Relaxed structures from a DFT study of these cases:
- H2 adsorbed on a full inhibitor layer of trichloro(propyl)silane (bound by Si(nPr)Cl3 + H* → SiC3H7Cl2* + HCl; 2.6 per nm²) on amorphous Si3N4 with 4.3 NH2 and 4.3 NH per nm²
- the reaction C3H7Cl2Si* + H2 → C3H8Cl2Si + H* at a full inhibitor layer of trichloro(propyl)silane (bound by Si(nPr)Cl3 + H* → SiC3H7Cl2* + HCl; 2.6 per nm²) on amorphous Si3N4 with 4.3 NH2 and 4.3 NH per nm²

They can include metastable forms and reference structures, such as a clean host or a free molecule. Learned potentials proposed many of the starting structures, and made any amorphous part.

A slab (C9Cl6H46N46Si34), relaxed in r2SCAN+rVV10 with the first 39 atoms held:
141
Lattice="10.7284 0 0 0.5929 10.8538 0 0 0 30" pbc="T T F"
H 2.188 4.547 6
H 5.754 2.33 6.18
H 10.494 4.261 6.169
H 3.997 7.335 6.398
H 6.981 8.052 6.417
H 3.483 2.948 6.589
H 6.258 10.457 6.727
H 5.228 4.859 6.786
Si 1.007 4.577 6.898
H 1.956 8.568 7.009
H 10.335 1.802 7.178
N 3.734 6.919 7.282
Si 5.192 1.868 7.478
N 3.711 2.662 7.536
N 8.811 6.255 7.483
H 2.967 10.382 7.474
N 5.474 0.144 7.553
H 8.732 0.884 7.606
H 11.187 8.916 7.608
N 0.959 6.191 7.706
Si 7.428 7.49 7.714
N 8.138 0.096 7.828
Si 4.791 5.75 7.882
Si 2.231 7.385 7.867
N 10.335 8.554 8.019
N 1.193 3.546 8.275
Si 10.277 6.88 8.401
N 3.258 10.443 8.433
Si 10.619 2.415 8.501
N 6.178 6.616 8.522
Si 6.697 0.455 8.707
N 6.376 2.136 8.839
Si 2.889 3.427 8.774
Si 9.291 9.658 8.783
Si 8.696 4.95 8.914
N 7.897 8.588 8.904
N 9.094 3.269 8.985
N 3.942 4.813 9.137
N 2.371 7.853 9.543
Si 2.271 0.798 9.616
N 0.549 1.148 9.561
Si 3.488 9.258 9.629
Si 7.489 3.034 9.844
N 9.789 5.97 9.794
N 7.274 4.745 9.89
N 3.089 2.265 9.998
N 4.984 8.629 10
Si 6.639 8.92 10.043
Si 6.427 6.205 10.219
N 7.104 10.534 10.341
N 9.645 10.541 10.3
Si 3.923 5.09 10.824
N 3.429 10.558 10.807
Si 10.526 0.278 10.883
Si 1.969 7.055 11.088
N 7.03 7.601 11.128
N 5.008 6.286 11.22
N 2.296 5.338 11.267
N 7.76 2.484 11.477
Si 10.018 5.745 11.459
Si 8.43 10.34 11.494
Si 3.651 2.455 11.627
N 4.64 3.802 11.646
Si 4.707 7.937 11.618
N 0.974 9.675 11.553
N 0.386 7.048 11.746
N 10.514 4.117 11.831
N 3.031 7.997 12.113
N 4.741 1.268 12.212
N 10.468 1.348 12.27
Si 9.426 2.776 12.288
N 8.989 8.873 12.336
Si 4.379 10.71 12.262
Si 1.457 4.268 12.401
Si 10.65 8.576 12.361
Si 6.439 1.755 12.549
N 8.699 6.031 12.532
N 2.215 2.698 12.572
H 4.957 4.083 12.57
Si 7.934 7.538 12.568
N 5.243 9.274 12.592
Si 2.16 9.377 12.776
N 7.354 0.354 12.871
Si 1.259 1.41 13.229
H 8.661 5.407 13.332
N 2.922 10.834 13.3
H 5.797 9.183 13.431
N 0.892 8.764 13.835
H 8.072 10.784 13.776
N 9.024 3.201 13.916
N 1.578 4.991 13.949
N 6.244 2.72 13.981
H 6.99 3.413 14.082
H 1.307 5.957 14.074
N 7.222 7.813 14.146
H 9.828 3.594 14.394
H 8.667 2.458 14.506
Cl 4.614 6.233 14.523
H 7.767 8.553 14.587
N 0.819 1.865 14.831
H 1.326 4.433 14.753
H 10.733 1.411 15.226
H 3.501 3.376 15.328
Si 6.35 6.959 15.338
Cl 4.992 0.242 15.374
H 1.582 1.786 15.493
Si 5.612 2.221 15.483
Si 0.58 8.87 15.466
Cl 9.825 10.317 15.817
Cl 7.404 5.311 15.998
H 2.618 10.052 16.022
C 4.194 3.191 16.161
Cl 10.417 7.133 16.157
H 4.585 4.177 16.433
H 2.681 8.361 16.487
C 2.047 9.258 16.521
H 5.208 8.729 16.552
C 5.926 7.953 16.839
Cl 7.117 2.118 16.911
H 7.674 9.218 16.881
H 3.057 1.595 17.074
H 1.607 3.665 17.116
C 3.469 2.57 17.357
H 5.383 7.272 17.507
C 7.123 8.569 17.565
C 2.357 3.468 17.887
H 7.82 7.778 17.859
C 1.733 9.633 17.971
H 1.178 10.576 17.988
H 4.188 2.362 18.157
H 2.756 4.432 18.209
H 1.067 8.883 18.411
H 3.671 10.503 18.401
H 6.081 10.224 18.495
H 1.848 3.012 18.738
C 6.719 9.386 18.785
C 2.991 9.758 18.819
H 3.532 8.81 18.857
H 7.596 9.795 19.29
H 6.166 8.776 19.504
H 2.757 10.052 19.844

A slab (C9Cl6H48N46Si34), relaxed in r2SCAN+rVV10 with the first 39 atoms held:
143
Lattice="10.7284 0 0 0.5929 10.8538 0 0 0 30" pbc="T T F"
H 2.188 4.547 6
H 5.754 2.33 6.18
H 10.494 4.261 6.169
H 3.997 7.335 6.398
H 6.981 8.052 6.417
H 3.483 2.948 6.589
H 6.258 10.457 6.727
H 5.228 4.859 6.786
Si 1.007 4.577 6.898
H 1.956 8.568 7.009
H 10.335 1.802 7.178
N 3.734 6.919 7.282
Si 5.192 1.868 7.478
N 3.711 2.662 7.536
N 8.811 6.255 7.483
H 2.967 10.382 7.474
N 5.474 0.144 7.553
H 8.732 0.884 7.606
H 11.187 8.916 7.608
N 0.959 6.191 7.706
Si 7.428 7.49 7.714
N 8.138 0.096 7.828
Si 4.791 5.75 7.882
Si 2.231 7.385 7.867
N 10.335 8.554 8.019
N 1.193 3.546 8.275
Si 10.277 6.88 8.401
N 3.258 10.443 8.433
Si 10.619 2.415 8.501
N 6.178 6.616 8.522
Si 6.697 0.455 8.707
N 6.376 2.136 8.839
Si 2.889 3.427 8.774
Si 9.291 9.658 8.783
Si 8.696 4.95 8.914
N 7.897 8.588 8.904
N 9.094 3.269 8.985
N 3.942 4.813 9.137
N 2.371 7.853 9.543
Si 2.27 0.797 9.616
N 0.549 1.149 9.562
Si 3.488 9.258 9.629
Si 7.49 3.034 9.844
N 9.788 5.97 9.794
N 7.274 4.745 9.89
N 3.089 2.265 9.997
N 4.984 8.628 9.999
Si 6.638 8.921 10.042
Si 6.427 6.205 10.219
N 7.104 10.535 10.341
N 9.645 10.541 10.3
Si 3.924 5.089 10.824
N 3.429 10.557 10.807
Si 10.526 0.278 10.884
Si 1.971 7.054 11.088
N 7.027 7.603 11.13
N 5.009 6.286 11.221
N 2.298 5.338 11.269
N 7.761 2.483 11.477
Si 10.019 5.745 11.458
Si 8.43 10.338 11.494
Si 3.652 2.455 11.626
N 4.642 3.801 11.644
Si 4.71 7.937 11.618
N 0.975 9.675 11.552
N 0.388 7.046 11.746
N 10.515 4.117 11.828
N 3.033 7.998 12.111
N 4.742 1.268 12.209
N 10.468 1.347 12.274
Si 9.427 2.777 12.289
N 8.992 8.871 12.335
Si 4.379 10.711 12.262
Si 1.457 4.268 12.402
Si 10.652 8.574 12.36
Si 6.438 1.753 12.547
N 8.7 6.031 12.531
N 2.216 2.699 12.571
H 4.959 4.081 12.569
Si 7.936 7.538 12.567
N 5.239 9.274 12.595
Si 2.162 9.377 12.773
N 7.344 0.345 12.87
Si 1.262 1.411 13.23
H 8.656 5.404 13.328
N 2.921 10.835 13.298
H 5.821 9.193 13.416
N 0.895 8.761 13.833
H 8.109 10.807 13.781
N 9.025 3.209 13.914
N 6.246 2.72 13.977
N 1.572 4.986 13.953
H 6.993 3.413 14.074
H 1.293 5.95 14.08
N 7.222 7.817 14.143
H 9.823 3.62 14.387
H 8.677 2.474 14.518
Cl 4.603 6.25 14.53
H 7.769 8.556 14.584
N 0.83 1.871 14.834
H 1.311 4.424 14.752
H 10.755 1.404 15.238
Si 6.343 6.974 15.338
Cl 4.95 0.267 15.374
H 3.536 3.444 15.389
H 1.602 1.801 15.487
Si 5.623 2.226 15.484
Si 0.59 8.867 15.466
Cl 9.848 10.326 15.821
Cl 7.39 5.321 16
H 2.639 10.034 16
C 4.249 3.231 16.198
Cl 10.419 7.135 16.157
H 4.679 4.201 16.466
H 2.689 8.35 16.491
C 2.063 9.252 16.513
H 5.192 8.737 16.552
H 10.282 3.472 16.816
C 5.931 7.98 16.834
H 7.641 9.295 16.814
Cl 7.145 2.086 16.889
H 3.035 1.699 17.119
H 9.8 3.975 17.078
H 1.817 3.931 17.283
C 3.543 2.625 17.412
H 5.42 7.299 17.526
C 7.134 8.632 17.519
H 7.864 7.863 17.79
C 2.544 3.596 18.026
C 1.759 9.654 17.958
H 1.2 10.595 17.96
H 4.282 2.327 18.164
H 3.7 10.538 18.343
H 3.054 4.486 18.404
H 1.101 8.911 18.42
H 6.077 10.258 18.48
C 6.75 9.442 18.75
C 3.025 9.805 18.791
H 1.995 3.144 18.854
H 3.568 8.859 18.851
H 7.633 9.879 19.219
H 6.243 8.819 19.491
H 2.801 10.13 19.808

A slab (C9Cl6H48N46Si34), relaxed in r2SCAN+rVV10 with the first 39 atoms held:
143
Lattice="10.7284 0 0 0.5929 10.8538 0 0 0 30" pbc="T T F"
H 2.188 4.547 6
H 5.754 2.33 6.18
H 10.494 4.261 6.169
H 3.997 7.335 6.398
H 6.981 8.052 6.417
H 3.483 2.948 6.589
H 6.258 10.457 6.727
H 5.228 4.859 6.786
Si 1.007 4.577 6.898
H 1.956 8.568 7.009
H 10.335 1.802 7.178
N 3.734 6.919 7.282
Si 5.192 1.868 7.478
N 3.711 2.662 7.536
N 8.811 6.255 7.483
H 2.967 10.382 7.474
N 5.474 0.144 7.553
H 8.732 0.884 7.606
H 11.187 8.916 7.608
N 0.959 6.191 7.706
Si 7.428 7.49 7.714
N 8.138 0.096 7.828
Si 4.791 5.75 7.882
Si 2.231 7.385 7.867
N 10.335 8.554 8.019
N 1.193 3.546 8.275
Si 10.277 6.88 8.401
N 3.258 10.443 8.433
Si 10.619 2.415 8.501
N 6.178 6.616 8.522
Si 6.697 0.455 8.707
N 6.376 2.136 8.839
Si 2.889 3.427 8.774
Si 9.291 9.658 8.783
Si 8.696 4.95 8.914
N 7.897 8.588 8.904
N 9.094 3.269 8.985
N 3.942 4.813 9.137
N 2.371 7.853 9.543
Si 2.27 0.798 9.618
N 0.548 1.147 9.562
Si 3.488 9.257 9.629
Si 7.491 3.034 9.846
N 9.782 5.979 9.792
N 7.274 4.745 9.89
N 3.08 2.271 10.007
N 4.984 8.625 9.994
Si 6.636 8.921 10.04
Si 6.427 6.204 10.219
N 7.104 10.534 10.342
N 9.647 10.536 10.3
Si 3.926 5.085 10.825
N 3.432 10.558 10.805
Si 10.526 0.278 10.887
Si 1.977 7.049 11.09
N 7.022 7.605 11.132
N 5.009 6.283 11.22
N 2.302 5.331 11.274
Si 10.018 5.747 11.45
N 7.765 2.488 11.482
Si 8.432 10.323 11.491
Si 3.648 2.458 11.637
N 4.645 3.799 11.647
Si 4.716 7.936 11.616
N 0.977 9.675 11.557
N 10.515 4.118 11.791
N 0.394 7.039 11.752
N 3.037 7.998 12.11
N 4.743 1.27 12.216
N 10.471 1.352 12.274
Si 9.434 2.787 12.287
N 8.999 8.86 12.331
Si 4.382 10.71 12.261
Si 1.435 4.264 12.403
Si 10.659 8.569 12.363
Si 6.447 1.744 12.544
N 8.7 6.025 12.526
N 2.221 2.709 12.606
H 4.98 4.082 12.563
Si 7.939 7.532 12.567
N 5.235 9.272 12.597
Si 2.166 9.376 12.778
N 7.319 0.313 12.862
Si 1.259 1.403 13.248
H 8.667 5.396 13.324
N 2.93 10.834 13.296
H 5.87 9.215 13.377
H 7.621 0.015 13.777
N 0.897 8.76 13.838
N 9.075 3.251 13.912
N 6.284 2.694 13.987
N 1.337 4.939 13.976
H 7.024 3.393 14.08
H 1.163 5.927 14.096
N 7.219 7.812 14.14
H 9.89 3.694 14.336
Cl 4.584 6.262 14.508
H 8.744 2.544 14.556
H 7.738 8.575 14.573
H 1.928 4.582 14.709
N 0.811 1.775 14.86
H 10.679 1.378 15.212
H 3.51 3.241 15.295
Si 6.335 6.969 15.33
Cl 5.009 0.222 15.382
H 1.544 1.637 15.545
Si 5.647 2.192 15.485
Si 0.576 8.878 15.468
Cl 9.797 10.307 15.805
Cl 7.367 5.307 15.979
H 2.651 10.023 15.979
C 4.222 3.171 16.13
Cl 10.431 7.145 16.184
H 4.584 4.19 16.3
C 2.042 9.287 16.518
H 2.639 8.365 16.555
H 5.189 8.731 16.554
H 10.251 3.555 16.73
C 5.908 7.955 16.834
Cl 7.134 2.102 16.924
H 7.658 9.218 16.876
H 1.723 3.801 17.107
H 3.089 1.662 17.178
H 9.717 3.802 17.185
C 3.533 2.642 17.387
H 5.37 7.268 17.5
C 7.109 8.567 17.56
H 7.806 7.774 17.848
C 2.463 3.604 17.886
C 1.727 9.767 17.938
H 1.241 10.746 17.886
H 4.275 2.469 18.173
H 2.905 4.562 18.168
H 1 9.094 18.405
H 3.721 10.51 18.354
H 6.079 10.224 18.498
H 1.934 3.207 18.754
C 6.709 9.38 18.784
C 2.976 9.851 18.805
H 3.439 8.868 18.916
H 7.59 9.779 19.291
H 6.152 8.77 19.5
H 2.749 10.231 19.802

A slab (C9Cl6H46N46Si34), relaxed in r2SCAN+rVV10 with the first 39 atoms held:
141
Lattice="10.7284 0 0 0.5929 10.8538 0 0 0 30" pbc="T T F"
H 2.188 4.547 6
H 5.754 2.33 6.18
H 10.494 4.261 6.169
H 3.997 7.335 6.398
H 6.981 8.052 6.417
H 3.483 2.948 6.589
H 6.258 10.457 6.727
H 5.228 4.859 6.786
Si 1.007 4.577 6.898
H 1.956 8.568 7.009
H 10.335 1.802 7.178
N 3.734 6.919 7.282
Si 5.192 1.868 7.478
N 3.711 2.662 7.536
N 8.811 6.255 7.483
H 2.967 10.382 7.474
N 5.474 0.144 7.553
H 8.732 0.884 7.606
H 11.187 8.916 7.608
N 0.959 6.191 7.706
Si 7.428 7.49 7.714
N 8.138 0.096 7.828
Si 4.791 5.75 7.882
Si 2.231 7.385 7.867
N 10.335 8.554 8.019
N 1.193 3.546 8.275
Si 10.277 6.88 8.401
N 3.258 10.443 8.433
Si 10.619 2.415 8.501
N 6.178 6.616 8.522
Si 6.697 0.455 8.707
N 6.376 2.136 8.839
Si 2.889 3.427 8.774
Si 9.291 9.658 8.783
Si 8.696 4.95 8.914
N 7.897 8.588 8.904
N 9.094 3.269 8.985
N 3.942 4.813 9.137
N 2.371 7.853 9.543
Si 2.271 0.797 9.617
N 0.55 1.146 9.557
Si 3.489 9.258 9.631
Si 7.485 3.035 9.846
N 9.784 5.975 9.79
N 7.274 4.747 9.89
N 3.087 2.267 10.002
N 4.985 8.628 9.998
Si 6.638 8.924 10.041
Si 6.426 6.206 10.22
N 7.103 10.536 10.345
N 9.643 10.537 10.298
Si 3.926 5.086 10.824
N 3.43 10.558 10.809
Si 10.521 0.278 10.878
Si 1.979 7.052 11.084
N 7.015 7.612 11.14
N 5.01 6.282 11.221
N 2.299 5.336 11.26
Si 10.025 5.748 11.45
N 7.747 2.49 11.482
Si 8.429 10.336 11.496
Si 3.641 2.452 11.637
Si 4.724 7.936 11.622
N 0.977 9.681 11.558
N 4.631 3.799 11.662
N 0.393 7.048 11.734
N 10.52 4.117 11.797
N 3.042 7.996 12.107
N 4.738 1.269 12.222
N 10.446 1.352 12.256
Si 9.422 2.792 12.268
N 9.001 8.87 12.33
Si 4.375 10.711 12.271
Si 1.452 4.266 12.388
Si 10.66 8.571 12.359
N 8.709 6.034 12.524
Si 6.432 1.754 12.563
N 2.199 2.691 12.578
H 4.919 4.093 12.591
Si 7.946 7.538 12.568
N 5.223 9.272 12.619
Si 2.168 9.372 12.773
N 7.311 0.324 12.874
Si 1.234 1.4 13.226
H 8.658 5.384 13.305
N 2.917 10.838 13.303
H 5.893 9.231 13.371
H 7.624 0.018 13.784
N 0.909 8.736 13.829
N 9.036 3.279 13.876
N 1.562 5.004 13.927
N 6.261 2.721 14.01
H 6.897 3.52 14.014
H 1.295 5.973 14.037
N 7.235 7.816 14.143
H 9.857 3.642 14.349
H 8.616 2.603 14.501
Cl 4.693 6.122 14.542
H 7.758 8.578 14.575
H 1.318 4.467 14.746
N 0.71 1.798 14.812
H 10.557 1.397 15.103
H 3.107 3.243 15.266
Si 6.401 6.938 15.342
Cl 5.09 0.312 15.489
H 1.394 1.662 15.542
Si 0.646 8.82 15.469
Si 5.889 2.219 15.598
Cl 9.806 10.157 15.82
H 2.673 10.073 15.874
Cl 7.546 5.345 15.998
Cl 10.632 7.045 16.235
C 3.274 3.087 16.337
H 2.762 8.448 16.533
H 5.234 8.696 16.549
C 2.117 9.335 16.465
H 2.979 2.055 16.56
H 5.068 4.274 16.571
Cl 7.623 1.998 16.731
C 4.759 3.23 16.657
C 5.943 7.915 16.844
H 1.35 3.903 16.949
H 2.656 5.089 16.878
H 7.67 9.201 16.933
C 2.415 4.056 17.14
H 5.387 7.228 17.496
C 7.133 8.519 17.594
H 4.958 2.936 17.694
H 1.211 10.785 17.778
H 7.842 7.728 17.855
C 1.814 9.876 17.865
H 3.121 0.035 18.112
H 2.582 3.93 18.212
H 1.198 9.158 18.417
H 6.07 10.12 18.595
C 3.085 10.173 18.649
H 3.676 9.266 18.791
C 6.723 9.282 18.847
H 7.599 9.683 19.36
H 6.187 8.637 19.547
H 2.864 10.588 19.634

A slab (C6Cl4H40N46Si33), relaxed in r2SCAN+rVV10 with the first 39 atoms held:
129
Lattice="10.7284 0 0 0.5929 10.8538 0 0 0 30" pbc="T T F"
H 2.188 4.547 6
H 5.754 2.33 6.18
H 10.494 4.261 6.169
H 3.997 7.335 6.398
H 6.981 8.052 6.417
H 3.483 2.948 6.589
H 6.258 10.457 6.727
H 5.228 4.859 6.786
Si 1.007 4.577 6.898
H 1.956 8.568 7.009
H 10.335 1.802 7.178
N 3.734 6.919 7.282
Si 5.192 1.868 7.478
N 3.711 2.662 7.536
N 8.811 6.255 7.483
H 2.967 10.382 7.474
N 5.474 0.144 7.553
H 8.732 0.884 7.606
H 11.187 8.916 7.608
N 0.959 6.191 7.706
Si 7.428 7.49 7.714
N 8.138 0.096 7.828
Si 4.791 5.75 7.882
Si 2.231 7.385 7.867
N 10.335 8.554 8.019
N 1.193 3.546 8.275
Si 10.277 6.88 8.401
N 3.258 10.443 8.433
Si 10.619 2.415 8.501
N 6.178 6.616 8.522
Si 6.697 0.455 8.707
N 6.376 2.136 8.839
Si 2.889 3.427 8.774
Si 9.291 9.658 8.783
Si 8.696 4.95 8.914
N 7.897 8.588 8.904
N 9.094 3.269 8.985
N 3.942 4.813 9.137
N 2.371 7.853 9.543
Si 2.26 0.796 9.614
N 0.539 1.145 9.563
Si 3.482 9.259 9.637
Si 7.494 3.032 9.846
N 9.792 5.971 9.789
N 7.273 4.747 9.891
N 3.08 2.26 9.993
N 4.981 8.632 10.002
Si 6.631 8.923 10.028
Si 6.417 6.203 10.223
N 7.097 10.532 10.345
N 9.642 10.529 10.303
Si 3.922 5.088 10.822
N 3.406 10.561 10.812
Si 10.521 0.273 10.889
Si 1.99 7.062 11.096
N 5.004 6.282 11.226
N 6.983 7.625 11.156
N 2.302 5.342 11.271
Si 10.038 5.735 11.447
N 7.778 2.466 11.468
Si 8.423 10.32 11.493
Si 3.646 2.446 11.621
N 4.639 3.785 11.61
Si 4.753 7.945 11.642
N 0.969 9.672 11.566
N 0.401 7.042 11.747
N 10.532 4.107 11.81
N 3.053 8.016 12.117
N 4.724 1.255 12.229
N 10.454 1.343 12.278
Si 9.425 2.786 12.277
N 8.99 8.85 12.327
Si 4.344 10.707 12.276
Si 1.464 4.268 12.402
Si 10.65 8.562 12.361
Si 6.429 1.754 12.537
H 5.03 4.053 12.507
N 8.704 6.003 12.495
N 2.213 2.694 12.57
Si 7.946 7.506 12.569
N 5.19 9.275 12.691
Si 2.152 9.371 12.794
N 7.249 0.278 12.872
H 6.122 9.46 13.032
Si 1.247 1.416 13.231
H 8.655 5.352 13.277
N 2.9 10.837 13.318
H 7.73 0.135 13.749
N 0.879 8.751 13.845
N 6.231 2.761 13.895
N 9.013 3.248 13.887
N 1.573 4.991 13.947
H 6.817 3.551 14.114
H 1.303 5.956 14.074
N 7.239 7.718 14.137
H 5.359 2.766 14.397
H 9.84 3.505 14.415
H 8.463 2.617 14.454
H 7.602 8.583 14.533
Cl 4.618 6.081 14.561
N 0.797 1.892 14.825
H 1.345 4.434 14.757
H 10.729 1.419 15.232
Si 6.338 6.896 15.327
H 1.561 1.878 15.489
Si 0.546 8.88 15.47
Cl 9.77 10.334 15.785
H 2.521 10.149 16.017
Cl 7.371 5.267 16.088
Cl 10.396 7.156 16.189
H 5.447 8.918 16.292
H 2.678 8.465 16.474
C 1.998 9.326 16.521
C 5.921 8.029 16.731
H 7.934 8.793 16.967
H 5.152 7.543 17.342
C 7.121 8.427 17.598
C 1.687 9.681 17.976
H 1.034 10.558 18.005
H 7.514 7.536 18.096
H 6.402 10.397 18.148
H 3.529 10.766 18.34
H 1.121 8.867 18.441
C 6.78 9.493 18.631
H 3.593 9.07 18.804
C 2.95 9.952 18.782
H 7.659 9.768 19.216
H 6.011 9.142 19.323
H 2.718 10.226 19.813
